Relaxed structures: Pm-3m MgPd(111) on Fm-3m HoS(100)

7 cells of MgPd(111) on 8 of HoS(100), with [1-21] along [011]; the film is strained by +0.3% and −0.8% in the plane and +0.4% along its normal. The learned potential PET-MAD placed the film on the substrate, for up to three pairs of terminations. DFT then relaxed up to 6 Å on each side of the interface, with the rest of the substrate held and the rest of the film rigid, and the same atoms of each slab alone.

The interface (40 Ho, 49 Mg, 49 Pd and 40 S atoms), relaxed in r2SCAN+rVV10:
178
Lattice="-7.7177 0 0 -3.8588 -15.4353 0 0 0 38.4" pbc="T T F"
S -9.648 -13.504 6.628
S -5.789 -13.504 6.628
S -9.648 -9.645 6.628
S -5.789 -9.645 6.628
S -5.789 -5.786 6.628
S -1.93 -5.786 6.628
S -5.789 -1.927 6.628
S -1.93 -1.927 6.628
Ho -7.718 -11.575 6.943
Ho -3.859 -11.575 6.943
Ho -7.718 -7.716 6.943
Ho -3.859 -7.716 6.943
Ho -7.718 -3.857 6.943
Ho -3.859 -3.857 6.943
Ho -3.859 0.002 6.943
Ho 0 0.002 6.943
Ho -9.647 -13.506 9.505
Ho -5.788 -13.506 9.505
Ho -9.647 -9.647 9.505
Ho -5.788 -9.647 9.505
Ho -5.788 -5.788 9.505
Ho -1.929 -5.788 9.505
Ho -5.788 -1.93 9.505
Ho -1.929 -1.93 9.505
S -7.718 -11.576 9.577
S -3.86 -11.576 9.577
S -7.719 -7.717 9.577
S -3.86 -7.717 9.577
S -7.719 -3.858 9.577
S -3.86 -3.858 9.577
S -3.86 0.001 9.577
S -0.001 0.001 9.577
S -9.647 -13.506 12.295
S -5.788 -13.506 12.295
Ho -7.718 -11.576 12.295
Ho -3.859 -11.576 12.295
S -9.647 -9.647 12.295
S -5.788 -9.647 12.295
Ho -7.718 -7.718 12.295
Ho -3.859 -7.718 12.295
S -5.788 -5.788 12.295
S -1.929 -5.788 12.295
Ho -7.718 -3.859 12.295
Ho -3.859 -3.859 12.295
S -5.788 -1.929 12.295
S -1.929 -1.929 12.295
Ho -3.859 0 12.295
Ho 0 0 12.295
Ho -9.649 -13.516 15.01
Ho -5.797 -13.505 15
Ho -9.648 -9.657 15.02
Ho -5.789 -9.638 15.022
Ho -5.793 -5.777 15.001
Ho -1.942 -5.787 14.995
S -3.878 -3.857 15.041
Ho -5.801 -1.931 14.989
Ho -1.946 -1.931 14.986
S -3.875 -0.003 15.049
S -3.873 -15.433 15.09
S -7.722 -11.58 15.104
S -3.866 -11.575 15.129
S -7.726 -7.72 15.133
S -3.867 -7.716 15.091
S -7.732 -3.861 15.077
S -5.793 -13.59 17.698
S -9.694 -13.533 17.714
S -5.804 -9.668 17.742
S -9.665 -9.604 17.734
S -5.853 -5.76 17.693
S -1.926 -5.701 17.687
S -5.899 -1.935 17.663
S -1.912 -1.945 17.673
Ho -3.895 -3.81 17.782
Ho -3.885 -0.071 17.799
Ho -7.719 -11.673 17.938
Ho -3.862 -7.615 17.902
Ho -3.861 -11.508 18.063
Ho -7.723 -7.782 18.147
Ho -3.872 -15.386 18.441
Ho -7.726 -3.891 18.495
Pd -5.318 -12.909 20.03
Pd -9.183 -10.598 20.028
Pd -5.315 -8.575 20.043
Pd -9.173 -6.255 20.044
Pd -9.101 -14.981 20.132
Pd -1.442 -1.861 20.082
Pd -5.223 -4.144 20.17
Mg -6.557 -6.32 20.847
Mg -6.482 -1.852 20.834
Mg -6.573 -15.086 20.946
Mg -10.438 -12.831 20.85
Mg -6.611 -10.71 20.888
Mg -2.749 -8.457 20.901
Mg -2.701 -4.071 20.96
Pd -3.976 -15.093 21.586
Pd -7.881 -8.467 21.633
Pd -7.824 -4.059 21.589
Pd -7.877 -12.865 21.703
Pd -4.028 -10.687 21.657
Pd -4.008 -6.288 21.71
Pd -3.979 -1.858 21.716
Mg -9.143 -15.091 22.717
Mg -5.275 -12.885 22.676
Mg -9.154 -10.675 22.676
Mg -5.296 -8.481 22.683
Mg -9.125 -6.274 22.68
Mg -5.28 -4.066 22.737
Mg -1.386 -1.858 22.694
Pd -6.56 -15.083 23.618
Pd -10.426 -12.896 23.597
Pd -6.572 -10.669 23.603
Pd -2.711 -8.491 23.607
Pd -6.565 -6.266 23.598
Pd -2.697 -4.072 23.623
Pd -6.556 -1.862 23.599
Mg -3.998 -10.688 24.45
Mg -7.854 -8.474 24.448
Mg -3.994 -15.093 24.451
Mg -7.85 -12.88 24.456
Mg -3.99 -6.282 24.459
Mg -7.851 -4.067 24.455
Mg -3.982 -1.86 24.461
Pd -9.137 -15.094 25.396
Pd -5.278 -12.889 25.396
Pd -9.137 -10.684 25.396
Pd -5.278 -8.479 25.396
Pd -9.137 -6.274 25.396
Pd -5.278 -4.069 25.396
Pd -1.419 -1.864 25.396
Mg -6.564 -15.094 26.307
Mg -10.423 -12.889 26.307
Mg -6.564 -10.684 26.307
Mg -2.705 -8.479 26.307
Mg -6.564 -6.274 26.307
Mg -2.705 -4.069 26.307
Mg -6.564 -1.864 26.307
Pd -3.997 -15.095 27.202
Pd -7.856 -12.89 27.202
Pd -3.997 -10.685 27.202
Pd -7.856 -8.48 27.202
Pd -3.997 -6.275 27.202
Pd -7.856 -4.07 27.202
Pd -3.997 -1.864 27.202
Mg -9.148 -15.095 28.078
Mg -5.289 -12.89 28.078
Mg -9.148 -10.685 28.078
Mg -5.289 -8.48 28.078
Mg -9.148 -6.275 28.078
Mg -5.289 -4.07 28.078
Mg -1.43 -1.865 28.078
Pd -6.58 -15.095 29.007
Pd -10.439 -12.89 29.007
Pd -6.58 -10.684 29.007
Pd -2.721 -8.479 29.007
Pd -6.58 -6.274 29.007
Pd -2.721 -4.069 29.007
Pd -6.58 -1.864 29.007
Mg -4.011 -15.093 29.958
Mg -7.87 -12.888 29.958
Mg -4.011 -10.683 29.958
Mg -7.87 -8.478 29.958
Mg -4.011 -6.273 29.958
Mg -7.87 -4.068 29.958
Mg -4.011 -1.863 29.958
Pd -9.161 -15.092 30.701
Pd -5.302 -12.887 30.701
Pd -9.161 -10.682 30.701
Pd -5.302 -8.477 30.701
Pd -9.161 -6.271 30.701
Pd -5.302 -4.066 30.701
Pd -1.444 -1.861 30.701
Mg -6.59 -15.092 31.74
Mg -10.449 -12.887 31.74
Mg -6.59 -10.681 31.74
Mg -2.731 -8.476 31.74
Mg -6.59 -6.271 31.74
Mg -2.731 -4.066 31.74
Mg -6.59 -1.861 31.74

The strained slab of Pm-3m MgPd(111) alone (49 Mg and 49 Pd atoms), relaxed in r2SCAN+rVV10:
98
Lattice="-7.7177 0 0 -3.8588 -15.4353 0 0 0 25.6" pbc="T T F"
Pd -9.14 -15.091 7.029
Pd -5.282 -12.886 7.029
Pd -9.14 -10.682 7.028
Pd -5.282 -8.476 7.028
Pd -9.141 -6.271 7.029
Pd -5.28 -4.067 7.029
Pd -1.422 -1.861 7.029
Mg -6.58 -15.089 7.609
Mg -10.439 -12.884 7.609
Mg -6.58 -10.679 7.609
Mg -2.721 -8.475 7.61
Mg -6.58 -6.269 7.609
Mg -2.721 -4.064 7.609
Mg -6.579 -1.859 7.61
Pd -4.009 -15.088 8.559
Pd -7.868 -12.883 8.559
Pd -4.009 -10.678 8.559
Pd -7.868 -8.473 8.559
Pd -4.009 -6.268 8.559
Pd -7.868 -4.063 8.559
Pd -4.009 -1.858 8.559
Mg -9.165 -15.09 9.529
Mg -5.306 -12.885 9.529
Mg -9.164 -10.68 9.529
Mg -5.306 -8.475 9.529
Mg -9.164 -6.27 9.53
Mg -5.306 -4.065 9.529
Mg -1.446 -1.859 9.53
Pd -6.599 -15.092 10.431
Pd -10.458 -12.887 10.431
Pd -6.599 -10.682 10.431
Pd -2.74 -8.477 10.431
Pd -6.599 -6.272 10.431
Pd -2.74 -4.067 10.43
Pd -6.599 -1.862 10.431
Mg -4.034 -15.092 11.284
Mg -7.893 -12.887 11.283
Mg -4.034 -10.681 11.284
Mg -7.893 -8.477 11.283
Mg -4.034 -6.271 11.284
Mg -7.893 -4.066 11.284
Mg -4.034 -1.861 11.284
Pd -9.188 -15.093 12.22
Pd -5.329 -12.887 12.22
Pd -9.188 -10.682 12.22
Pd -5.329 -8.477 12.22
Pd -9.188 -6.272 12.22
Pd -5.329 -4.067 12.22
Pd -1.47 -1.862 12.22
Mg -6.615 -15.093 13.131
Mg -10.474 -12.887 13.131
Mg -6.615 -10.682 13.131
Mg -2.756 -8.477 13.131
Mg -6.615 -6.272 13.131
Mg -2.756 -4.067 13.131
Mg -6.615 -1.862 13.131
Pd -4.048 -15.093 14.026
Pd -7.907 -12.888 14.026
Pd -4.048 -10.683 14.026
Pd -7.907 -8.478 14.026
Pd -4.048 -6.273 14.026
Pd -7.907 -4.068 14.026
Pd -4.048 -1.863 14.026
Mg -9.199 -15.093 14.902
Mg -5.34 -12.888 14.902
Mg -9.199 -10.683 14.902
Mg -5.34 -8.478 14.902
Mg -9.199 -6.273 14.902
Mg -5.34 -4.068 14.902
Mg -1.481 -1.863 14.902
Pd -6.631 -15.093 15.831
Pd -10.49 -12.888 15.831
Pd -6.631 -10.683 15.831
Pd -2.772 -8.478 15.831
Pd -6.631 -6.273 15.831
Pd -2.772 -4.068 15.831
Pd -6.631 -1.863 15.831
Mg -4.062 -15.091 16.782
Mg -7.921 -12.886 16.782
Mg -4.062 -10.681 16.782
Mg -7.921 -8.476 16.782
Mg -4.062 -6.271 16.782
Mg -7.921 -4.066 16.782
Mg -4.062 -1.861 16.782
Pd -9.212 -15.09 17.525
Pd -5.353 -12.885 17.525
Pd -9.212 -10.68 17.525
Pd -5.353 -8.475 17.525
Pd -9.212 -6.27 17.525
Pd -5.353 -4.065 17.525
Pd -1.494 -1.86 17.525
Mg -6.641 -15.09 18.564
Mg -10.5 -12.885 18.564
Mg -6.641 -10.68 18.564
Mg -2.782 -8.475 18.564
Mg -6.641 -6.27 18.564
Mg -2.782 -4.065 18.564
Mg -6.641 -1.859 18.564

The interface (40 Ho, 49 Mg, 49 Pd and 40 S atoms), relaxed in r2SCAN+rVV10:
178
Lattice="-7.7177 0 0 -3.8588 -15.4353 0 0 0 38.4" pbc="T T F"
S -9.648 -13.504 6.689
S -5.789 -13.504 6.689
S -9.648 -9.645 6.689
S -5.789 -9.645 6.689
S -5.789 -5.786 6.689
S -1.93 -5.786 6.689
S -5.789 -1.927 6.689
S -1.93 -1.927 6.689
Ho -7.718 -11.575 7.003
Ho -3.859 -11.575 7.003
Ho -7.718 -7.716 7.003
Ho -3.859 -7.716 7.003
Ho -7.718 -3.857 7.003
Ho -3.859 -3.857 7.003
Ho -3.859 0.002 7.003
Ho 0 0.002 7.003
Ho -9.647 -13.506 9.566
Ho -5.788 -13.506 9.566
S -7.718 -11.576 9.637
S -3.86 -11.576 9.637
Ho -9.647 -9.647 9.566
Ho -5.788 -9.647 9.566
S -7.719 -7.717 9.637
S -3.86 -7.717 9.637
Ho -5.788 -5.788 9.566
Ho -1.929 -5.788 9.566
S -7.719 -3.858 9.637
S -3.86 -3.858 9.637
Ho -5.788 -1.93 9.566
Ho -1.929 -1.93 9.566
S -3.86 0.001 9.637
S -0.001 0.001 9.637
S -9.647 -13.506 12.355
S -5.788 -13.506 12.355
Ho -7.718 -11.576 12.355
Ho -3.859 -11.576 12.355
S -9.647 -9.647 12.355
S -5.788 -9.647 12.355
Ho -7.718 -7.718 12.355
Ho -3.859 -7.718 12.355
S -5.788 -5.788 12.355
S -1.929 -5.788 12.355
Ho -7.718 -3.859 12.355
Ho -3.859 -3.859 12.355
S -5.788 -1.929 12.355
S -1.929 -1.929 12.355
Ho -3.859 0 12.355
Ho 0 0 12.355
Ho -1.922 -1.929 15.045
S -7.71 -15.433 15.116
Ho -9.648 -13.513 15.09
Ho -5.781 -13.495 15.053
S -7.712 -11.574 15.124
S -3.856 -11.578 15.123
Ho -9.646 -9.658 15.077
Ho -5.785 -9.636 15.075
S -7.714 -7.716 15.125
S -3.854 -7.719 15.125
Ho -5.788 -5.78 15.091
Ho -1.924 -5.799 15.054
S -7.716 -3.858 15.111
S -3.852 -3.859 15.117
Ho -5.789 -1.929 15.086
S -7.716 0 15.109
S -1.939 -1.93 17.735
S -9.619 -13.531 17.806
S -5.796 -13.5 17.752
S -9.638 -9.67 17.793
S -5.779 -9.625 17.792
S -5.761 -5.76 17.811
S -1.937 -5.796 17.753
S -5.757 -1.927 17.785
Ho -0.024 -0.021 17.847
Ho -7.688 -15.432 17.907
Ho -3.864 -11.63 17.883
Ho -7.7 -11.547 17.91
Ho -3.845 -7.751 17.908
Ho -7.719 -7.664 17.891
Ho -3.83 -3.865 17.909
Ho -7.74 -3.832 17.851
Mg -5.915 -13.094 20.264
Mg -9.772 -10.587 20.297
Mg -5.913 -8.75 20.297
Mg -2.059 -6.239 20.265
Mg -5.91 -4.271 20.348
Mg -2.053 -1.947 20.252
Mg -9.769 -15.086 20.351
Pd -3.37 -12.868 21.03
Pd -7.236 -6.476 21.03
Pd -7.212 -1.958 21.015
Pd -7.249 -15.223 21.075
Pd -7.252 -10.884 21.057
Pd -3.391 -8.452 21.058
Pd -3.391 -4.109 21.074
Mg -4.63 -15.186 21.913
Mg -4.646 -10.776 21.944
Mg -8.506 -8.562 21.948
Mg -8.49 -4.151 21.914
Mg -4.661 -1.951 21.931
Mg -8.514 -12.974 21.951
Mg -4.656 -6.364 21.953
Pd -9.802 -15.178 22.945
Pd -5.949 -12.993 22.93
Pd -9.803 -10.76 22.932
Pd -5.945 -8.579 22.934
Pd -2.089 -6.347 22.93
Pd -5.943 -4.158 22.945
Pd -2.094 -1.952 22.927
Mg -7.226 -15.184 23.794
Mg -3.38 -12.975 23.768
Mg -7.23 -10.774 23.786
Mg -3.372 -8.563 23.787
Mg -7.237 -6.361 23.768
Mg -3.368 -4.152 23.794
Mg -7.244 -1.95 23.756
Pd -4.658 -15.183 24.69
Pd -8.528 -12.973 24.697
Pd -4.662 -10.774 24.695
Pd -8.521 -8.56 24.696
Pd -4.668 -6.361 24.697
Pd -8.517 -4.152 24.69
Pd -4.672 -1.949 24.691
Mg -9.815 -15.18 25.614
Mg -5.956 -12.975 25.614
Mg -9.815 -10.77 25.614
Mg -5.956 -8.565 25.614
Mg -2.098 -6.36 25.614
Mg -5.956 -4.155 25.614
Mg -2.098 -1.95 25.614
Pd -7.243 -15.18 26.524
Pd -3.384 -12.975 26.524
Pd -7.243 -10.77 26.524
Pd -3.384 -8.565 26.524
Pd -7.243 -6.36 26.524
Pd -3.384 -4.155 26.524
Pd -7.243 -1.95 26.524
Mg -4.679 -15.181 27.437
Mg -8.538 -12.976 27.437
Mg -4.679 -10.771 27.437
Mg -8.538 -8.566 27.437
Mg -4.679 -6.361 27.437
Mg -8.538 -4.156 27.437
Mg -4.679 -1.951 27.437
Pd -9.829 -15.181 28.303
Pd -5.97 -12.975 28.303
Pd -9.829 -10.77 28.303
Pd -5.97 -8.565 28.303
Pd -2.111 -6.36 28.303
Pd -5.97 -4.155 28.303
Pd -2.111 -1.95 28.303
Mg -7.264 -15.181 29.195
Mg -3.405 -12.976 29.195
Mg -7.264 -10.77 29.195
Mg -3.405 -8.565 29.195
Mg -7.264 -6.36 29.195
Mg -3.405 -4.155 29.195
Mg -7.264 -1.95 29.195
Pd -4.696 -15.179 30.178
Pd -8.555 -12.974 30.178
Pd -4.696 -10.769 30.178
Pd -8.555 -8.564 30.178
Pd -4.696 -6.359 30.178
Pd -8.555 -4.154 30.178
Pd -4.696 -1.948 30.178
Mg -9.845 -15.179 31.076
Mg -5.986 -12.974 31.076
Mg -9.845 -10.769 31.076
Mg -5.987 -8.564 31.076
Mg -2.128 -6.359 31.076
Mg -5.987 -4.154 31.076
Mg -2.128 -1.949 31.076
Pd -7.284 -15.179 31.704
Pd -3.425 -12.974 31.704
Pd -7.284 -10.769 31.704
Pd -3.425 -8.564 31.704
Pd -7.284 -6.359 31.704
Pd -3.425 -4.154 31.704
Pd -7.284 -1.949 31.704

The strained slab of Pm-3m MgPd(111) alone (49 Mg and 49 Pd atoms), relaxed in r2SCAN+rVV10:
98
Lattice="-7.7177 0 0 -3.8588 -15.4353 0 0 0 25.6" pbc="T T F"
Mg -9.783 -15.178 7.053
Mg -5.928 -12.972 7.053
Mg -9.784 -10.771 7.053
Mg -5.926 -8.564 7.053
Mg -2.066 -6.358 7.053
Mg -5.926 -4.155 7.053
Mg -2.069 -1.951 7.053
Pd -7.215 -15.178 8.046
Pd -3.356 -12.973 8.046
Pd -7.214 -10.768 8.047
Pd -3.355 -8.563 8.046
Pd -7.214 -6.357 8.047
Pd -3.355 -4.152 8.047
Pd -7.215 -1.947 8.046
Mg -4.647 -15.179 8.787
Mg -8.506 -12.974 8.791
Mg -4.646 -10.769 8.79
Mg -8.505 -8.564 8.789
Mg -4.646 -6.36 8.79
Mg -8.505 -4.154 8.79
Mg -4.647 -1.949 8.789
Pd -9.796 -15.183 9.761
Pd -5.936 -12.978 9.76
Pd -9.795 -10.772 9.761
Pd -5.936 -8.567 9.761
Pd -2.077 -6.362 9.761
Pd -5.936 -4.157 9.761
Pd -2.078 -1.952 9.76
Mg -7.232 -15.181 10.671
Mg -3.373 -12.976 10.672
Mg -7.231 -10.771 10.672
Mg -3.373 -8.566 10.671
Mg -7.231 -6.361 10.672
Mg -3.372 -4.156 10.672
Mg -7.232 -1.951 10.671
Pd -4.663 -15.181 11.548
Pd -8.522 -12.975 11.55
Pd -4.662 -10.77 11.549
Pd -8.521 -8.565 11.549
Pd -4.662 -6.36 11.549
Pd -8.521 -4.155 11.55
Pd -4.663 -1.95 11.549
Mg -9.813 -15.184 12.471
Mg -5.954 -12.979 12.471
Mg -9.813 -10.774 12.471
Mg -5.954 -8.569 12.471
Mg -2.095 -6.364 12.471
Mg -5.954 -4.159 12.471
Mg -2.095 -1.954 12.471
Pd -7.24 -15.184 13.382
Pd -3.382 -12.979 13.382
Pd -7.241 -10.774 13.382
Pd -3.382 -8.569 13.382
Pd -7.241 -6.364 13.382
Pd -3.382 -4.159 13.382
Pd -7.241 -1.954 13.382
Mg -4.677 -15.185 14.294
Mg -8.536 -12.98 14.294
Mg -4.677 -10.775 14.294
Mg -8.536 -8.57 14.294
Mg -4.677 -6.365 14.294
Mg -8.536 -4.16 14.294
Mg -4.677 -1.955 14.294
Pd -9.827 -15.184 15.16
Pd -5.968 -12.979 15.16
Pd -9.827 -10.774 15.16
Pd -5.968 -8.569 15.16
Pd -2.109 -6.364 15.16
Pd -5.968 -4.159 15.16
Pd -2.109 -1.954 15.16
Mg -7.262 -15.184 16.052
Mg -3.403 -12.979 16.052
Mg -7.262 -10.774 16.052
Mg -3.403 -8.569 16.052
Mg -7.262 -6.364 16.052
Mg -3.403 -4.159 16.052
Mg -7.262 -1.954 16.052
Pd -4.694 -15.183 17.035
Pd -8.553 -12.978 17.035
Pd -4.694 -10.773 17.035
Pd -8.553 -8.568 17.035
Pd -4.694 -6.363 17.035
Pd -8.553 -4.157 17.035
Pd -4.694 -1.952 17.035
Mg -9.843 -15.183 17.934
Mg -5.984 -12.978 17.934
Mg -9.843 -10.773 17.934
Mg -5.984 -8.568 17.934
Mg -2.126 -6.363 17.934
Mg -5.984 -4.158 17.934
Mg -2.126 -1.953 17.934
Pd -7.281 -15.183 18.562
Pd -3.423 -12.978 18.562
Pd -7.282 -10.773 18.562
Pd -3.423 -8.568 18.562
Pd -7.282 -6.363 18.562
Pd -3.423 -4.158 18.562
Pd -7.282 -1.953 18.562
